Relaxed structures from a DFT study of interstitial H in amorphous InGaZnO4 (cooled at 3 K/ps)

They can include metastable forms and reference structures, such as a clean host or a free molecule. Learned potentials proposed many of the starting structures, and made any amorphous part.

A periodic cell (Ga24HIn24O96Zn24, charge -1), relaxed in HSE06:
169
Lattice="12.7998 0 0 0 12.7998 0 0 0 12.7998" pbc="T T T"
In 1.53 2.417 0.035
O 7.03 11.387 0.088
O 4.115 6.43 0.333
O 6.446 8.671 0.369
O 1.672 11.841 0.367
In 10.061 6.233 0.64
O 9.619 10.395 0.629
O 11.524 12.273 0.768
O 1.827 4.666 0.875
O 11.294 7.757 0.941
O 4.752 3.632 1.028
Ga 3.494 8.073 0.964
O 1.68 8.127 1.086
O 12.52 2.024 1.165
O 8.996 4.517 1.174
O 4.594 10.81 1.237
O 11.7 4.903 1.298
Ga 3.627 4.999 1.387
In 3.326 12.52 1.383
O 5.25 0.59 1.526
O 12.595 9.811 1.513
Ga 0.266 11.552 1.495
Zn 9.53 12.261 1.64
O 2.406 1.559 1.746
In 10.725 3.151 1.823
O 6.56 6.208 1.813
Ga 6.271 11.783 1.769
Ga 5.341 2.318 2.139
O 9.885 1.302 2.169
Ga 0.502 5.098 2.179
Ga 7.56 4.782 2.298
In 10.523 9.204 2.313
Zn 6.802 8.342 2.376
O 7.069 2.972 2.468
O 8.77 8.112 2.641
O 4.317 8.208 2.613
O 7.72 12.668 2.605
Ga 0.76 8.606 2.679
In 0.82 1.531 3.092
O 0.517 6.683 3.091
O 6.417 10.4 3.091
O 3.447 5.23 3.182
O 10.073 11.092 3.239
O 0.391 12.142 3.247
O 0.645 3.736 3.428
In 4.242 10.112 3.449
O 3.28 11.971 3.503
In 8.489 1.736 3.65
O 4.644 2.573 3.808
O 11.977 8.792 3.836
O 1.98 9.49 3.841
O 10.082 3.3 3.996
O 7.832 5.086 4.09
In 4.617 6.651 4.13
In 8.114 11.263 4.091
Zn 2.671 3.664 4.16
Zn 8.465 7.096 4.287
Zn 3.937 0.804 4.418
O 10.394 6.314 4.431
Ga 12.005 7.049 4.414
O 6.409 7.719 4.407
In 11.196 12.431 4.368
O 12.138 1.402 4.544
Zn 6.21 3.76 4.459
O 2.221 1.759 4.715
Zn 11.961 3.238 4.806
In 1.485 11.333 5.005
O 9.159 0.138 5.051
O 7.262 2.359 5.235
In 9.5 4.718 5.435
O 5.341 5.141 5.473
Zn 1.836 8.346 5.482
O 8.185 9.812 5.478
O 5.458 0.005 5.578
O 4.648 10.079 5.56
O 0.395 7.054 5.831
O 3.398 7.292 5.754
O 2.2 4.232 6.034
O 12.216 11.543 5.953
In 6.328 8.982 6.054
O 12.009 4.5 6.207
Ga 5.979 1.599 6.346
O 8.478 6.467 6.334
Ga 0.845 5.382 6.427
O 2.755 12.405 6.384
O 1.414 9.866 6.601
Ga 4.421 11.624 6.571
Zn 4.081 4.255 6.659
Zn 6.647 5.908 6.69
In 2.264 1.742 6.811
O 4.363 2.365 6.769
Zn 8.676 0.527 6.866
Zn 12.236 9.77 7.011
Ga 8.975 9.995 7.132
O 10.444 8.985 7.294
O 9.558 4.026 7.493
Ga 3.871 7.256 7.503
O 5.689 7.544 7.472
Zn 9.753 7.191 7.602
Zn 12.014 12.68 7.573
O 0.457 1.277 7.741
O 7.177 1.421 7.702
O 8.602 11.612 7.827
O 7.413 9.351 7.938
O 10.172 0.956 8.141
Zn 11.607 4.717 8.121
O 3.881 5.51 8.14
O 0.729 5.615 8.299
O 4.952 11.125 8.276
O 6.483 4.912 8.353
Zn 1.894 9.804 8.542
Ga 9.921 2.642 8.696
O 2.348 2.911 8.766
Zn 8.288 4.865 8.807
O 3.102 8.242 8.825
O 0.086 9.024 8.823
O 10.972 6.36 8.883
O 11.428 11.355 8.872
Zn 6.822 11.005 8.991
Zn 2.249 4.809 9.065
O 8.497 6.82 9.295
In 6.752 7.952 9.335
O 4.655 0.791 9.431
O 11.528 3.206 9.432
Zn 12.785 7.16 9.39
In 6.61 1.851 9.588
Ga 5.096 5.1 9.587
In 9.592 12.209 9.61
In 0.549 2.054 9.662
Ga 4.026 11.882 9.732
O 8.511 3.07 9.858
Ga 11.539 9.767 9.89
O 2.345 11.175 9.851
H 2.156 0.843 10.027
Ga 3.482 2.073 10.026
O 5.052 3.3 10.011
O 7.462 12.544 10.077
O 5.475 6.763 10.493
Ga 9.922 6.858 10.527
O 3.21 5.366 10.652
In 3.317 7.462 10.748
O 6.655 9.607 10.653
O 9.749 10.275 10.687
O 11.324 8.063 10.824
O 1.155 7.167 11.183
Zn 1.152 11.88 11.243
O 0.653 3.694 11.289
O 0.218 0.932 11.438
Zn 11.558 3.952 11.356
O 4.915 11.675 11.369
O 10.262 0.026 11.481
O 10.142 5.244 11.477
O 12.429 10.429 11.5
Ga 6.515 12.668 11.674
O 6.667 1.71 11.762
O 3.33 2.294 11.832
Zn 1.601 5.336 11.814
In 8.556 3.593 11.947
O 6.786 4.614 11.897
Zn 5.246 3.156 12.034
O 8.685 7.357 12.052
O 3.824 8.928 12.12
In 8.241 9.437 12.131
Ga 10.774 11.149 12.157
Ga 5.327 10.049 12.316
O 10.416 2.666 12.401
Ga 11.481 1.084 12.53
In 0.014 8.458 12.485
In 6.344 6.554 12.564

A periodic cell (Ga24HIn24O96Zn24, charge -1), relaxed in r2SCAN:
169
Lattice="12.7998 0 0 0 12.7998 0 0 0 12.7998" pbc="T T T"
In 1.502 2.42 0.066
O 7.03 11.357 0.072
O 4.119 6.411 0.3
O 6.431 8.68 0.404
O 1.677 11.791 0.353
O 9.62 10.33 0.688
In 9.975 6.321 0.769
O 11.593 12.231 0.838
O 4.542 3.477 0.869
O 1.806 4.655 0.865
O 11.346 7.75 0.948
Ga 3.497 8.053 0.955
O 1.683 8.043 1.088
O 12.526 1.991 1.174
O 8.999 4.515 1.196
O 4.603 10.785 1.232
In 3.35 12.535 1.267
O 5.282 0.578 1.405
O 11.689 4.94 1.358
Ga 3.617 4.983 1.354
O 12.64 9.776 1.542
Ga 0.325 11.514 1.546
Zn 9.52 12.265 1.599
O 2.443 1.57 1.762
In 10.745 3.167 1.849
O 6.464 6.161 1.841
Ga 6.271 11.745 1.758
O 9.86 1.314 2.099
Ga 5.267 2.288 2.086
Ga 0.501 5.085 2.22
Ga 7.538 4.768 2.289
In 10.551 9.178 2.336
O 6.989 2.975 2.404
Zn 6.823 8.317 2.378
O 8.839 7.882 2.483
O 4.329 8.185 2.601
O 7.702 12.658 2.562
Ga 0.781 8.558 2.693
In 0.851 1.512 3.11
O 6.451 10.343 3.073
O 3.486 5.17 3.16
O 0.56 6.658 3.161
O 10.066 11.06 3.226
O 0.424 12.113 3.29
In 4.233 10.099 3.44
O 0.666 3.712 3.458
O 3.315 11.981 3.451
In 8.463 1.732 3.6
O 4.621 2.548 3.775
O 2.008 9.465 3.841
O 11.992 8.767 3.876
O 10.074 3.268 4.002
O 7.824 5.054 4.087
In 4.663 6.628 4.084
In 8.102 11.264 4.087
Zn 2.651 3.648 4.182
Zn 8.479 7.037 4.257
Zn 3.947 0.774 4.407
Zn 6.17 3.735 4.431
O 6.473 7.717 4.364
In 11.177 12.4 4.386
O 12.152 1.364 4.526
O 10.392 6.297 4.471
Ga 12.015 7.021 4.465
O 2.242 1.736 4.758
Zn 11.909 3.143 4.921
O 9.119 0.121 4.967
In 1.494 11.325 5.02
O 7.254 2.367 5.211
In 9.476 4.677 5.463
O 5.353 5.137 5.467
Zn 1.856 8.322 5.483
O 8.267 9.817 5.502
O 5.486 0.004 5.584
O 4.7 10.057 5.556
O 3.426 7.27 5.728
O 0.401 7.056 5.893
In 6.405 8.964 6.041
O 12.217 11.521 5.979
O 2.2 4.201 6.083
O 12.006 4.497 6.21
O 8.443 6.526 6.324
Ga 6.01 1.597 6.364
O 2.801 12.372 6.378
Ga 0.842 5.363 6.463
O 1.451 9.847 6.603
Ga 4.462 11.596 6.572
Zn 4.088 4.279 6.655
Zn 6.652 5.894 6.7
Zn 8.783 0.618 6.801
O 4.399 2.392 6.813
In 2.328 1.685 6.864
Zn 12.264 9.773 6.999
Ga 9.014 10.106 7.18
O 10.496 1.365 7.271
O 10.458 9.051 7.411
O 9.524 4.087 7.519
Ga 3.865 7.288 7.491
O 5.7 7.554 7.473
Zn 11.902 12.785 7.516
Zn 9.714 7.242 7.595
O 7.238 1.431 7.7
O 0.628 1.091 7.899
O 8.695 11.747 7.86
O 7.427 9.442 7.963
Zn 11.503 4.751 8.102
O 3.833 5.528 8.149
O 6.431 4.882 8.347
O 0.707 5.603 8.334
O 4.937 11.128 8.305
Zn 1.907 9.896 8.548
Ga 9.939 2.525 8.6
Zn 8.261 4.897 8.819
O 3.105 8.296 8.817
O 0.102 9.104 8.836
O 2.351 2.827 8.916
O 10.959 6.424 8.862
Zn 6.803 11.044 8.996
O 11.396 11.514 8.975
Zn 2.206 4.774 9.09
O 8.475 6.847 9.303
In 6.737 7.997 9.334
O 4.632 0.848 9.377
O 11.492 3.263 9.411
Zn 12.763 7.211 9.352
In 6.703 1.865 9.599
Ga 5.063 5.135 9.583
H 9.75 1.255 9.669
In 0.448 2.103 9.682
Ga 4.032 11.938 9.748
O 8.467 3.2 9.834
O 2.297 11.361 9.808
In 9.546 12.265 9.775
Ga 11.506 9.837 9.865
Ga 3.626 2.187 10.097
O 7.367 12.535 10.106
O 5.095 3.355 10.178
O 5.459 6.777 10.495
Ga 9.918 6.898 10.538
O 3.197 5.323 10.667
In 3.306 7.453 10.733
O 6.588 9.624 10.68
O 9.721 10.293 10.719
O 11.317 8.112 10.806
O 1.151 7.17 11.146
O 0.663 3.699 11.293
Zn 11.58 4.023 11.339
Zn 1.096 11.892 11.262
O 0.116 0.874 11.351
O 4.857 11.717 11.41
O 10.185 5.318 11.525
O 12.423 10.432 11.51
O 2.944 1.62 11.648
Ga 6.47 12.691 11.73
O 6.711 1.722 11.773
Zn 1.559 5.37 11.828
O 10.072 12.76 11.8
In 8.693 3.668 11.905
O 6.909 4.698 11.956
Zn 5.58 3.293 12.115
O 8.646 7.38 12.058
O 3.798 8.932 12.114
In 8.222 9.471 12.143
Ga 5.308 10.048 12.298
Ga 10.795 11.098 12.253
O 10.499 2.701 12.386
In 0.025 8.46 12.47
Ga 11.444 1.048 12.576
In 6.371 6.618 12.57

A periodic cell (Ga24HIn24O96Zn24, charge -1), relaxed in HSE06:
169
Lattice="12.7998 0 0 0 12.7998 0 0 0 12.7998" pbc="T T T"
In 1.497 2.415 0.062
O 7.022 11.357 0.078
O 4.138 6.412 0.327
O 6.451 8.679 0.399
O 1.674 11.793 0.381
In 10.083 6.235 0.645
O 9.622 10.325 0.684
O 11.591 12.234 0.839
O 4.563 3.483 0.873
O 1.825 4.647 0.865
O 11.314 7.747 0.955
Ga 3.501 8.052 0.966
O 1.686 8.067 1.094
O 12.519 1.988 1.154
O 9.031 4.523 1.181
O 4.601 10.793 1.225
O 11.724 4.899 1.316
In 3.342 12.525 1.306
O 5.267 0.581 1.443
Ga 3.631 4.98 1.359
O 12.626 9.769 1.542
Ga 0.311 11.505 1.557
Zn 9.528 12.276 1.597
O 2.42 1.557 1.751
In 10.745 3.153 1.835
O 6.542 6.192 1.821
Ga 6.263 11.755 1.76
O 9.813 1.344 2.065
Ga 5.278 2.299 2.094
Ga 0.519 5.071 2.206
Ga 7.582 4.788 2.288
In 10.538 9.179 2.349
O 6.991 3.005 2.421
Zn 6.81 8.339 2.407
O 4.313 8.197 2.617
O 7.709 12.646 2.559
O 8.778 8.087 2.669
Ga 0.777 8.561 2.697
In 0.85 1.502 3.104
O 0.543 6.649 3.129
O 6.416 10.376 3.091
O 3.495 5.184 3.16
O 10.091 11.082 3.222
O 0.431 12.107 3.296
O 0.671 3.704 3.44
In 4.233 10.106 3.45
O 3.314 11.973 3.452
In 8.46 1.724 3.599
O 4.607 2.555 3.769
O 11.99 8.751 3.862
O 1.992 9.466 3.854
O 10.062 3.279 3.983
O 7.831 5.072 4.087
In 4.617 6.646 4.125
In 8.125 11.236 4.051
Zn 2.655 3.644 4.18
Zn 8.477 7.075 4.306
Zn 3.936 0.779 4.405
O 12.109 1.38 4.45
Zn 6.178 3.747 4.417
Ga 12.017 7.009 4.447
O 6.407 7.718 4.416
In 11.173 12.406 4.402
O 10.402 6.282 4.481
O 2.222 1.731 4.759
Zn 11.91 3.164 4.878
O 9.111 0.111 4.954
In 1.479 11.314 5.027
O 7.236 2.353 5.193
In 9.468 4.68 5.446
O 5.342 5.134 5.462
Zn 1.834 8.33 5.501
O 8.205 9.861 5.521
O 5.452 0.018 5.593
O 4.673 10.071 5.564
O 3.405 7.279 5.764
O 0.406 7.032 5.865
O 12.219 11.543 5.977
O 2.211 4.208 6.074
In 6.367 8.989 6.056
O 12.033 4.471 6.213
O 8.446 6.514 6.326
Ga 5.998 1.6 6.359
O 2.777 12.367 6.372
Ga 0.849 5.355 6.462
O 1.426 9.856 6.616
Ga 4.441 11.608 6.573
Zn 4.092 4.275 6.663
Zn 6.633 5.923 6.683
Zn 8.767 0.592 6.796
O 4.385 2.383 6.813
In 2.327 1.678 6.854
Zn 12.24 9.801 7.021
Ga 8.987 10.104 7.179
O 10.478 1.336 7.28
O 10.435 9.057 7.363
O 9.536 4.076 7.496
Ga 3.862 7.287 7.518
O 5.688 7.573 7.491
Zn 11.912 12.791 7.532
Zn 9.723 7.249 7.581
O 7.224 1.438 7.694
O 0.642 1.1 7.901
O 8.697 11.737 7.876
O 7.413 9.434 7.968
Zn 11.509 4.745 8.089
O 3.843 5.527 8.159
O 6.436 4.913 8.339
O 0.718 5.608 8.329
O 4.931 11.147 8.301
Ga 9.943 2.516 8.586
Zn 1.897 9.889 8.564
Zn 8.265 4.885 8.785
O 10.963 6.422 8.848
O 3.098 8.287 8.842
O 0.087 9.103 8.846
O 2.357 2.828 8.917
Zn 6.797 11.029 9.011
O 11.399 11.495 8.974
Zn 2.217 4.776 9.088
O 8.48 6.847 9.292
In 6.747 7.986 9.338
O 4.639 0.851 9.402
O 11.508 3.237 9.384
Zn 12.767 7.208 9.36
In 6.71 1.843 9.597
Ga 5.079 5.143 9.582
H 9.741 1.25 9.68
In 0.473 2.097 9.682
O 8.467 3.189 9.818
O 2.302 11.365 9.817
Ga 4.034 11.94 9.751
In 9.561 12.256 9.77
Ga 11.515 9.835 9.893
Ga 3.636 2.201 10.094
O 7.381 12.529 10.105
O 5.105 3.365 10.173
O 5.475 6.772 10.505
Ga 9.923 6.897 10.506
O 3.198 5.343 10.668
In 3.311 7.454 10.749
O 6.621 9.603 10.685
O 9.736 10.286 10.727
O 11.324 8.094 10.813
O 1.153 7.175 11.174
O 0.119 0.871 11.337
O 0.669 3.694 11.289
Zn 11.579 3.968 11.3
Zn 1.109 11.886 11.285
O 4.881 11.692 11.391
O 10.198 5.293 11.469
O 12.425 10.418 11.531
O 2.929 1.65 11.633
Ga 6.479 12.674 11.718
O 6.705 1.705 11.759
Zn 1.569 5.362 11.829
O 10.094 12.749 11.784
In 8.693 3.652 11.882
O 6.933 4.692 11.971
Zn 5.596 3.293 12.111
O 8.68 7.365 12.056
O 3.821 8.915 12.124
In 8.239 9.45 12.15
Ga 5.325 10.043 12.31
Ga 10.795 11.092 12.261
O 10.486 2.688 12.364
In 0.02 8.453 12.49
Ga 11.45 1.042 12.561
In 6.394 6.618 12.576

A periodic cell (Ga24HIn24O96Zn24, charge -1), relaxed in r2SCAN:
169
Lattice="12.7998 0 0 0 12.7998 0 0 0 12.7998" pbc="T T T"
O 7.018 11.384 0.075
In 1.586 2.595 0.182
O 4.162 6.483 0.238
O 1.676 11.795 0.333
O 6.468 8.73 0.392
O 9.638 10.351 0.641
O 4.424 3.457 0.78
O 1.858 4.772 0.804
In 9.998 6.325 0.816
O 11.569 12.268 0.837
O 11.389 7.746 0.914
Ga 3.529 8.12 0.925
O 1.713 8.115 1.042
O 12.576 2.023 1.168
O 9.019 4.522 1.255
Ga 3.676 5.071 1.305
O 4.609 10.774 1.252
In 3.323 12.465 1.338
O 5.236 0.578 1.47
O 11.687 4.956 1.514
O 12.64 9.808 1.531
Ga 0.31 11.553 1.52
Zn 9.496 12.314 1.536
O 2.495 1.549 1.747
O 6.47 6.213 1.831
Ga 6.264 11.759 1.766
O 9.769 1.391 2.014
In 10.801 3.165 1.994
Ga 5.173 2.322 2.056
Ga 0.573 5.126 2.208
Ga 7.527 4.809 2.289
In 10.579 9.195 2.278
O 6.883 3.041 2.399
Zn 6.871 8.345 2.352
O 8.891 7.863 2.451
O 4.365 8.203 2.574
O 7.701 12.665 2.557
Ga 0.808 8.596 2.66
In 0.862 1.587 3.119
O 3.625 5.211 3.108
O 0.612 6.709 3.122
O 6.47 10.359 3.084
O 10.058 11.061 3.169
O 0.97 3.729 3.302
O 0.473 12.127 3.272
In 4.27 10.071 3.479
O 3.321 11.94 3.514
In 8.409 1.726 3.567
O 4.546 2.584 3.764
O 2.033 9.451 3.837
O 11.999 8.774 3.858
O 9.954 3.202 4.126
Zn 2.756 3.649 4.122
O 7.825 5.095 4.082
In 4.749 6.662 4.057
In 8.133 11.273 4.084
Zn 8.517 7.047 4.245
O 11.985 1.407 4.266
In 11.225 12.335 4.307
Zn 3.972 0.774 4.378
Zn 6.163 3.755 4.399
Ga 12.034 7.015 4.404
O 6.536 7.769 4.357
O 10.417 6.282 4.492
O 2.222 1.62 4.767
O 9.15 0.131 4.949
In 1.558 11.329 5.008
O 7.206 2.354 5.167
Zn 1.841 8.25 5.447
Zn 11.328 2.598 5.526
In 9.456 4.705 5.505
O 5.402 5.168 5.459
O 8.326 9.827 5.501
O 5.433 0.032 5.595
O 4.727 10.08 5.593
O 3.481 7.3 5.691
O 0.412 6.928 5.836
O 12.261 11.514 5.938
In 6.456 9.001 6.047
O 2.238 4.128 6.052
O 12.016 4.235 6.29
O 8.48 6.514 6.35
Ga 6.026 1.603 6.369
Ga 0.789 5.211 6.407
O 2.763 12.369 6.527
Zn 4.114 4.338 6.618
O 1.463 9.803 6.563
Ga 4.454 11.614 6.615
Zn 6.683 5.898 6.728
Zn 8.838 0.665 6.788
In 2.437 1.755 6.822
O 4.46 2.454 6.831
O 10.681 1.447 7.046
Zn 12.299 9.72 6.954
Ga 9.065 10.145 7.185
O 10.49 9.058 7.428
H 12.695 1.983 7.478
Ga 3.903 7.34 7.456
O 5.746 7.579 7.462
Zn 11.844 12.655 7.489
O 9.544 3.975 7.575
Zn 9.742 7.246 7.629
O 7.261 1.438 7.686
O 0.5 1.288 7.798
O 8.781 11.799 7.832
O 7.475 9.483 7.966
Zn 11.483 4.684 8.148
O 3.876 5.573 8.116
O 0.701 5.582 8.278
O 4.992 11.162 8.329
O 6.479 4.88 8.369
Zn 1.907 9.912 8.529
Ga 9.981 2.339 8.72
O 2.365 2.847 8.798
O 3.137 8.335 8.788
O 0.101 9.125 8.824
Zn 8.313 4.836 8.855
O 10.979 6.385 8.882
Zn 2.235 4.828 9.015
Zn 6.891 11.097 8.995
O 11.455 11.57 8.992
O 8.494 6.84 9.303
Zn 12.765 7.219 9.302
In 6.778 8.027 9.324
O 4.651 0.876 9.4
O 11.578 3.156 9.425
In 6.755 1.887 9.606
Ga 5.088 5.174 9.565
Ga 4.048 11.953 9.749
In 9.636 12.596 9.745
Ga 11.47 9.871 9.834
O 2.295 11.408 9.769
In 0.631 2.131 9.919
O 8.505 3.17 9.942
Ga 3.654 2.252 10.017
O 7.391 12.594 10.108
O 5.103 3.396 10.187
O 5.487 6.809 10.474
O 3.197 5.358 10.612
Ga 9.918 6.906 10.559
In 3.339 7.496 10.708
O 6.611 9.663 10.664
O 9.724 10.427 10.66
O 11.283 8.157 10.778
O 1.163 7.24 11.088
Zn 1.07 11.896 11.24
O 12.741 0.749 11.272
O 2.519 1.729 11.32
Zn 11.548 4.028 11.3
O 0.636 3.78 11.371
O 4.854 11.758 11.422
O 12.403 10.458 11.493
O 10.195 5.348 11.566
Ga 6.485 12.716 11.723
O 6.678 1.742 11.801
Zn 1.554 5.455 11.767
O 9.986 0.053 11.857
In 8.715 3.673 11.998
O 6.938 4.736 12.009
Zn 5.623 3.35 12.123
O 8.646 7.412 12.055
O 3.829 8.987 12.077
In 8.261 9.518 12.083
Ga 10.768 11.177 12.19
Ga 5.345 10.085 12.287
O 10.541 2.759 12.431
In 0.028 8.51 12.427
Ga 11.434 1.102 12.602
In 6.426 6.681 12.55

A periodic cell (Ga24HIn24O96Zn24, charge -1), relaxed in HSE06:
169
Lattice="12.7998 0 0 0 12.7998 0 0 0 12.7998" pbc="T T T"
O 7.004 11.382 0.074
In 1.571 2.587 0.177
O 4.165 6.474 0.263
O 6.48 8.725 0.388
O 1.673 11.8 0.357
O 9.633 10.354 0.642
O 4.446 3.458 0.79
O 1.863 4.757 0.809
In 10.019 6.319 0.8
O 11.564 12.278 0.838
O 11.38 7.754 0.906
Ga 3.525 8.108 0.935
O 1.711 8.137 1.043
O 12.565 2.031 1.154
O 9.027 4.542 1.249
Ga 3.678 5.057 1.314
O 4.607 10.782 1.251
In 3.315 12.46 1.367
O 5.221 0.574 1.512
O 11.682 4.941 1.53
O 12.631 9.811 1.535
Ga 0.297 11.555 1.528
Zn 9.508 12.33 1.545
O 2.467 1.537 1.735
O 6.507 6.232 1.819
Ga 6.263 11.764 1.764
O 9.731 1.421 2.003
In 10.794 3.157 1.988
Ga 5.182 2.325 2.065
Ga 0.573 5.112 2.204
Ga 7.539 4.817 2.286
In 10.579 9.2 2.275
O 6.881 3.057 2.414
Zn 6.885 8.335 2.358
O 8.901 7.89 2.485
O 4.346 8.21 2.589
O 7.705 12.661 2.557
Ga 0.8 8.597 2.66
In 0.859 1.59 3.117
O 3.638 5.222 3.111
O 0.6 6.703 3.097
O 6.468 10.368 3.08
O 10.072 11.068 3.174
O 0.979 3.721 3.293
O 0.473 12.127 3.28
In 4.281 10.076 3.475
O 3.318 11.927 3.518
In 8.407 1.724 3.577
O 4.535 2.581 3.76
O 11.989 8.752 3.842
O 2.016 9.451 3.842
O 9.937 3.204 4.134
Zn 2.757 3.652 4.122
O 7.829 5.099 4.078
In 4.727 6.677 4.079
In 8.143 11.269 4.064
O 11.948 1.419 4.196
Zn 8.525 7.044 4.255
In 11.226 12.342 4.315
Zn 3.958 0.774 4.383
Zn 6.163 3.756 4.393
Ga 12.037 7 4.39
O 6.516 7.766 4.374
O 10.428 6.269 4.525
O 2.203 1.619 4.771
O 9.147 0.125 4.942
In 1.55 11.318 5.006
O 7.189 2.341 5.158
Zn 11.329 2.588 5.508
In 9.443 4.7 5.502
O 5.395 5.169 5.452
Zn 1.832 8.252 5.452
O 8.285 9.856 5.502
O 5.416 0.041 5.602
O 4.73 10.091 5.582
O 3.482 7.319 5.709
O 0.425 6.901 5.807
O 12.262 11.534 5.933
In 6.439 9.009 6.046
O 2.251 4.13 6.053
O 12.051 4.198 6.304
Ga 6.021 1.6 6.374
Ga 0.797 5.201 6.411
O 8.482 6.495 6.354
O 2.755 12.368 6.508
Zn 4.124 4.332 6.626
O 1.443 9.808 6.564
Ga 4.444 11.617 6.606
Zn 6.67 5.916 6.718
Zn 8.84 0.653 6.792
In 2.433 1.758 6.814
O 4.449 2.443 6.828
O 10.689 1.441 7.028
Zn 12.28 9.738 6.962
Ga 9.046 10.142 7.176
O 10.471 9.056 7.375
H 12.702 1.993 7.492
Ga 3.907 7.34 7.469
O 5.743 7.595 7.469
Zn 11.853 12.666 7.499
O 9.554 3.965 7.565
Zn 9.747 7.246 7.625
O 7.256 1.45 7.689
O 0.51 1.304 7.803
O 8.776 11.788 7.834
O 7.468 9.471 7.959
Zn 11.488 4.676 8.139
O 3.886 5.576 8.118
O 0.712 5.591 8.273
O 4.986 11.174 8.317
O 6.481 4.909 8.367
Zn 1.895 9.905 8.534
Ga 9.993 2.324 8.718
O 2.37 2.845 8.799
Zn 8.314 4.827 8.834
O 3.135 8.331 8.797
O 0.085 9.129 8.825
O 10.978 6.376 8.88
Zn 2.245 4.829 9.007
Zn 6.889 11.085 8.992
O 11.443 11.557 8.985
O 8.503 6.846 9.306
Zn 12.759 7.22 9.31
In 6.79 8.018 9.325
O 4.652 0.872 9.421
O 11.591 3.149 9.418
In 6.774 1.872 9.616
Ga 5.096 5.182 9.566
Ga 4.046 11.949 9.742
In 9.643 12.605 9.734
O 2.296 11.408 9.773
In 0.646 2.144 9.923
Ga 11.478 9.878 9.857
Ga 3.664 2.257 10.015
O 8.493 3.183 9.954
O 7.4 12.582 10.103
O 5.105 3.407 10.182
O 5.496 6.811 10.478
O 3.198 5.384 10.606
Ga 9.925 6.91 10.555
In 3.339 7.504 10.709
O 6.638 9.642 10.664
O 9.736 10.416 10.674
O 11.295 8.15 10.774
O 1.17 7.248 11.107
O 12.76 0.764 11.271
O 2.522 1.762 11.319
Zn 11.548 4.008 11.287
Zn 1.079 11.895 11.259
O 0.638 3.787 11.371
O 4.863 11.721 11.399
O 12.404 10.454 11.51
O 10.211 5.355 11.564
Ga 6.475 12.69 11.7
O 10.01 0.049 11.835
O 6.635 1.711 11.781
Zn 1.572 5.453 11.773
In 8.732 3.716 11.984
O 6.945 4.736 12.037
Zn 5.634 3.345 12.116
O 8.663 7.411 12.059
O 3.848 8.962 12.088
In 8.271 9.507 12.084
Ga 10.764 11.176 12.194
Ga 5.354 10.074 12.297
O 10.527 2.757 12.419
In 0.028 8.508 12.434
Ga 11.437 1.106 12.584
In 6.424 6.682 12.554
